Relaxed surfaces of Ni3Pd13 (Amm2)

Miller indices refer to the conventional cell with roughly a = 7.7 Å, b = 7.8 Å, c = 7.9 Å. A slab's termination, or an adsorbate's site, needn't be the most stable one. Unless it was free, the lattice is the bulk crystal's, which may come from another functional.

A (102) slab (18 Ni and 78 Pd atoms, net moment 44.1 μB), relaxed in r2SCAN with the first 32 atoms held:
96
Lattice="9.4187 0 0 -3.1612 14.0429 0 0 0 23.8674" pbc="T T F"
Pd 4.685 2.138 10.648
Pd 6.262 5.63 10.611
Pd -1.605 9.159 10.648
Pd -0.028 12.651 10.611
Pd -0.005 2.189 10.655
Pd 1.469 5.525 10.677
Pd 3.124 9.211 10.655
Pd 4.598 12.546 10.677
Ni 2.323 3.171 11.504
Pd 7.081 3.207 11.518
Pd -0.815 6.649 11.519
Pd 3.848 6.703 11.481
Pd 0.791 10.228 11.518
Ni 5.452 10.193 11.504
Pd -2.442 13.725 11.481
Pd 2.314 13.671 11.519
Pd 7.794 0.732 12.401
Pd 3.125 0.778 12.366
Ni -0.046 4.238 12.373
Pd 4.656 4.216 12.368
Pd 1.504 7.753 12.401
Pd 6.253 7.799 12.366
Pd -1.634 11.238 12.368
Ni 3.082 11.259 12.373
Pd 0.723 1.843 13.218
Ni 5.438 1.784 13.234
Pd 2.26 5.279 13.227
Ni -0.852 8.805 13.234
Pd 3.852 8.864 13.218
Pd 5.389 12.3 13.227
Pd 7.045 5.279 13.257
Pd 0.755 12.3 13.257
Pd 6.252 1.427 7.249
Pd -0.038 8.448 7.249
Pd 1.52 1.103 7.308
Pd 7.829 4.936 7.334
Pd 3.255 5.234 7.292
Pd 4.649 8.124 7.308
Pd 1.539 11.957 7.334
Pd 6.384 12.256 7.292
Pd 3.849 2.507 7.968
Pd 6.978 9.528 7.968
Pd 8.615 2.42 8.063
Pd 0.766 6.012 8.065
Pd 2.325 9.441 8.063
Pd 3.895 13.034 8.065
Ni 5.512 5.924 8.178
Ni -0.778 12.946 8.178
Pd 1.512 3.54 8.763
Pd 4.641 10.561 8.763
Pd 4.636 0.044 8.863
Pd 6.213 3.557 8.866
Pd 7.765 7.065 8.863
Pd -0.077 10.579 8.866
Ni 9.344 0.067 8.991
Ni 3.054 7.089 8.991
Ni -0.839 4.558 9.728
Ni 2.289 11.579 9.728
Pd 2.305 1.111 9.808
Pd 7.06 1.053 9.809
Pd 3.844 4.614 9.767
Pd 0.77 8.074 9.809
Pd 5.433 8.132 9.808
Pd -2.446 11.636 9.767
Pd 3.104 2.84 14.101
Pd 7.785 2.811 14.089
Pd -0.043 6.383 14.095
Pd 4.656 6.363 14.068
Pd 1.495 9.832 14.089
Pd 6.233 9.861 14.101
Pd -1.634 13.385 14.068
Pd 3.086 13.405 14.095
Ni 8.628 0.354 14.894
Ni 2.338 7.375 14.894
Pd 3.955 0.404 15.028
Pd 5.485 3.843 15.034
Pd 7.084 7.426 15.028
Pd -0.805 10.865 15.034
Pd 0.742 3.893 15.105
Pd 3.87 10.914 15.105
Ni 6.156 1.47 15.697
Ni -0.134 8.492 15.697
Pd 1.498 1.351 15.879
Pd 7.813 4.948 15.906
Pd 3.126 5.056 15.868
Pd 4.627 8.372 15.879
Pd 1.523 11.97 15.906
Pd 6.255 12.077 15.868
Ni 5.45 6 16.345
Ni -0.84 13.021 16.345
Pd 8.409 2.218 16.567
Pd 0.776 6.312 16.585
Pd 2.119 9.239 16.567
Pd 3.904 13.333 16.585
Pd 3.928 2.48 16.66
Pd 7.056 9.501 16.66

A (213) slab (18 Ni and 78 Pd atoms, net moment 44.6 μB), relaxed in r2SCAN with the first 40 atoms held:
96
Lattice="9.4187 0 0 3.0892 11.7806 0 0 0 27.1954" pbc="T T F"
Pd 0.834 2.9 11.306
Pd 5.468 2.891 11.277
Pd 2.353 8.768 11.31
Pd 7.016 8.809 11.258
Pd 7.853 4.2 11.807
Pd 3.163 4.252 11.798
Pd 4.673 10.083 11.828
Pd 9.422 10.116 11.781
Ni 5.492 5.44 12.321
Pd 10.25 5.478 12.323
Ni 11.735 11.333 12.314
Pd 7.02 11.385 12.281
Pd 6.301 0.817 12.811
Ni 3.122 6.715 12.836
Pd 7.825 6.693 12.838
Pd 1.508 0.736 12.905
Pd 3.887 2.099 13.327
Pd 5.429 7.962 13.346
Pd 8.643 2.058 13.379
Pd 10.213 7.97 13.374
Pd 6.293 3.407 13.849
Pd 1.544 3.373 13.897
Pd 3.124 9.322 13.867
Pd 7.814 9.271 13.876
Pd 3.892 4.676 14.349
Ni 8.606 4.624 14.382
Ni 5.452 10.511 14.389
Pd 10.21 10.549 14.392
Ni 9.412 0.006 14.905
Pd 6.262 5.887 14.88
Pd 7.785 11.764 14.906
Pd 10.887 5.807 14.974
Pd 2.3 1.252 15.415
Pd 7.085 1.261 15.443
Pd 8.604 7.129 15.448
Pd 3.848 7.17 15.395
Pd 4.685 2.561 15.944
Pd 9.414 2.613 15.935
Pd 6.253 8.478 15.918
Pd 10.923 8.444 15.965
Pd 3.996 4.656 7.241
Pd 8.643 4.786 7.266
Pd 1.595 5.878 7.747
Pd 6.326 6.068 7.738
Pd 7.795 11.773 7.836
Pd 7.03 1.202 8.298
Pd 3.92 7.14 8.261
Ni 8.638 7.106 8.305
Ni 2.462 1.266 8.56
Pd 4.68 2.471 8.719
Pd 9.443 2.462 8.684
Pd 10.95 8.35 8.695
Ni 6.254 8.399 8.817
Pd 8.553 9.559 9.114
Pd 2.365 3.695 9.198
Pd 7.053 3.747 9.161
Pd 3.911 9.618 9.194
Pd 6.211 10.872 9.698
Pd 10.942 10.871 9.68
Pd 4.716 5.01 9.787
Pd 9.471 5.026 9.779
Pd 0.789 0.366 10.221
Ni 5.485 0.394 10.229
Ni 2.37 6.307 10.256
Pd 7.055 6.283 10.272
Ni 3.143 1.646 10.799
Pd 7.872 1.593 10.804
Pd 9.422 7.555 10.766
Pd 4.659 7.459 10.856
Pd 7.092 3.861 16.425
Ni 8.587 9.712 16.407
Pd 3.878 9.782 16.376
Ni 2.34 3.775 16.471
Pd 4.671 5.074 16.929
Ni 9.359 5.061 16.991
Pd 6.235 10.996 16.981
Pd 10.958 10.964 17.072
Pd 2.27 6.295 17.435
Pd 0.742 0.484 17.537
Pd 5.489 0.459 17.597
Pd 7.097 6.387 17.562
Pd 3.132 1.741 18.007
Pd 4.707 7.617 17.991
Pd 7.797 1.738 18.061
Pd 9.428 7.678 18.087
Ni 5.467 2.998 18.394
Ni 2.32 8.832 18.364
Pd 10.199 3.038 18.458
Pd 7.1 8.966 18.471
Ni 9.324 10.069 18.657
Pd 4.521 10.076 18.947
Pd 3.127 4.203 18.978
Pd 7.843 4.251 18.989
Pd 5.463 5.366 19.461
Pd 10.152 5.507 19.47
Pd 3.053 6.832 19.902

A (213) slab (18 Ni and 78 Pd atoms, net moment 45.1 μB), relaxed in r2SCAN with the first 36 atoms held:
96
Lattice="9.4187 0 0 3.0892 11.7806 0 0 0 26.6634" pbc="T T F"
Pd 2.3 1.252 11.249
Pd 3.848 7.17 11.229
Pd 7.085 1.261 11.277
Pd 8.604 7.129 11.282
Pd 4.685 2.561 11.779
Pd 9.414 2.613 11.769
Pd 10.923 8.444 11.8
Pd 6.253 8.478 11.752
Ni 2.323 3.801 12.292
Pd 7.081 3.839 12.295
Pd 3.852 9.746 12.252
Ni 8.566 9.694 12.285
Pd 4.656 5.054 12.809
Ni 9.372 5.076 12.808
Pd 6.222 10.958 12.783
Pd 10.848 10.877 12.877
Pd 0.719 0.46 13.298
Pd 2.26 6.323 13.317
Pd 7.045 6.331 13.346
Pd 5.475 0.419 13.35
Pd 3.125 1.768 13.821
Pd 4.645 7.632 13.847
Pd 9.374 7.683 13.838
Pd 7.794 1.734 13.868
Pd 10.142 3.037 14.321
Ni 5.438 2.985 14.354
Pd 7.042 8.91 14.364
Ni 11.702 8.872 14.361
Pd 3.093 4.249 14.851
Pd 7.719 4.168 14.945
Pd 4.617 10.125 14.878
Ni 9.333 10.147 14.876
Pd 5.435 5.49 15.419
Pd 10.098 5.531 15.367
Pd 7.005 11.402 15.415
Pd 11.639 11.393 15.386
Pd 0.842 2.967 7.237
Pd 2.384 8.825 7.257
Pd 3.199 4.424 7.708
Pd 4.684 10.089 7.745
Pd 9.461 10.143 7.713
Pd 7.844 4.188 7.77
Pd 10.199 5.498 8.199
Pd 6.975 11.323 8.212
Ni 5.477 5.46 8.324
Ni 11.721 11.288 8.302
Pd 6.249 0.851 8.649
Pd 1.489 0.746 8.712
Pd 7.781 6.673 8.655
Ni 3.089 6.761 8.749
Pd 3.871 2.12 9.075
Pd 5.403 7.905 9.08
Pd 8.607 1.973 9.169
Pd 10.162 7.957 9.177
Pd 6.232 3.346 9.667
Pd 7.764 9.216 9.66
Pd 3.112 9.295 9.745
Pd 1.538 3.355 9.753
Ni 8.598 4.647 10.164
Pd 3.87 4.656 10.227
Ni 5.445 10.517 10.209
Pd 10.147 10.53 10.282
Ni 9.401 0.007 10.748
Pd 6.255 5.89 10.739
Pd 10.894 5.807 10.826
Pd 7.774 11.762 10.752
Pd 1.518 0.914 15.918
Pd 6.254 0.937 15.907
Pd 3.086 6.814 15.892
Pd 7.752 6.796 15.924
Pd 3.951 2.214 16.368
Ni 8.598 2.152 16.445
Ni 5.406 8.059 16.373
Pd 10.138 8.102 16.363
Pd 3.062 9.338 16.914
Pd 7.737 9.303 16.9
Pd 1.582 3.449 16.986
Ni 6.23 3.4 17.001
Pd 8.607 4.743 17.485
Pd 10.085 10.597 17.483
Pd 3.924 4.733 17.556
Pd 5.388 10.533 17.599
Pd 9.39 0.068 17.978
Pd 10.953 5.948 17.997
Pd 6.271 6.024 18.033
Pd 4.613 0.053 18.057
Ni 2.299 1.31 18.243
Pd 7.022 1.337 18.446
Ni 8.593 7.207 18.362
Pd 3.981 7.349 18.426
Ni 6.263 8.411 18.716
Pd 9.388 2.558 18.845
Pd 4.631 2.578 18.911
Pd 10.853 8.43 18.93
Pd 6.976 3.828 19.358
Pd 8.405 9.519 19.415

A (013) slab (18 Ni and 78 Pd atoms, net moment 44.6 μB), relaxed in r2SCAN with the first 40 atoms held:
96
Lattice="7.6727 0 0 0 12.1789 0 0 0 28.4269" pbc="T T F"
Pd 1.879 3.121 11.443
Pd 5.794 3.121 11.443
Ni 1.925 9.161 11.462
Ni 5.748 9.161 11.462
Pd 0 1.266 12.109
Pd 3.836 1.277 12.084
Pd 0 7.421 12.073
Pd 3.836 7.397 12.053
Pd 1.874 5.522 12.688
Pd 5.799 5.522 12.688
Pd 1.888 11.584 12.702
Pd 5.785 11.584 12.702
Pd 3.836 3.681 13.308
Ni 0 9.794 13.306
Pd 3.836 9.789 13.276
Pd 0 3.6 13.388
Ni 1.925 1.877 13.918
Ni 5.748 1.877 13.918
Pd 1.879 8.016 13.9
Pd 5.794 8.016 13.9
Pd 0 0.137 14.529
Pd 3.836 0.113 14.509
Pd 3.836 6.172 14.54
Pd 0 6.161 14.565
Pd 1.874 10.417 15.145
Pd 5.799 10.417 15.145
Pd 1.888 4.3 15.159
Pd 5.785 4.3 15.159
Pd 3.836 2.505 15.732
Ni 0 2.51 15.762
Pd 0 8.495 15.844
Pd 3.836 8.576 15.764
Pd 1.879 0.732 16.356
Pd 5.794 0.732 16.356
Ni 1.925 6.772 16.374
Ni 5.748 6.772 16.374
Pd 0 5.032 16.986
Pd 3.836 5.008 16.965
Pd 0 11.055 17.021
Pd 3.836 11.067 16.997
Pd 0 3.726 7.301
Pd 3.836 3.692 7.308
Pd 3.836 9.739 7.263
Pd 0 9.896 7.256
Pd 1.846 1.814 7.812
Pd 5.827 1.814 7.812
Pd 1.887 7.945 7.78
Pd 5.785 7.945 7.78
Pd 3.836 6.128 8.346
Pd 3.836 0.051 8.356
Ni 0 0.017 8.492
Pd 0 6.049 8.457
Ni 1.914 4.259 8.992
Ni 5.759 4.259 8.992
Pd 1.887 10.418 9.009
Pd 5.785 10.418 9.009
Pd 0 2.521 9.64
Pd 3.836 2.473 9.619
Pd 0 8.538 9.654
Pd 3.836 8.556 9.653
Pd 1.88 0.626 10.24
Pd 5.793 0.626 10.24
Pd 1.9 6.677 10.231
Pd 5.773 6.677 10.231
Ni 0 4.924 10.819
Pd 3.836 4.89 10.77
Pd 3.836 10.969 10.847
Pd 0 10.867 10.949
Pd 1.893 3.152 17.627
Pd 5.78 3.152 17.627
Pd 1.889 9.183 17.63
Pd 5.784 9.183 17.63
Pd 0 1.309 18.186
Pd 3.836 1.318 18.201
Pd 3.836 7.421 18.191
Ni 0 7.378 18.26
Pd 1.911 5.645 18.793
Pd 5.762 5.645 18.793
Ni 1.954 11.673 18.781
Ni 5.718 11.673 18.781
Pd 0 9.85 19.427
Pd 0 3.72 19.538
Pd 3.836 3.669 19.546
Pd 3.836 9.844 19.46
Pd 1.842 1.824 20.122
Pd 5.831 1.824 20.122
Pd 1.89 8.038 20.126
Pd 5.783 8.038 20.126
Ni 0 0.023 20.364
Pd 3.836 0.118 20.549
Pd 0 6.187 20.635
Pd 3.836 6.14 20.671
Ni 1.923 4.422 20.938
Ni 5.749 4.422 20.938
Pd 1.825 10.674 21.12
Pd 5.847 10.674 21.12
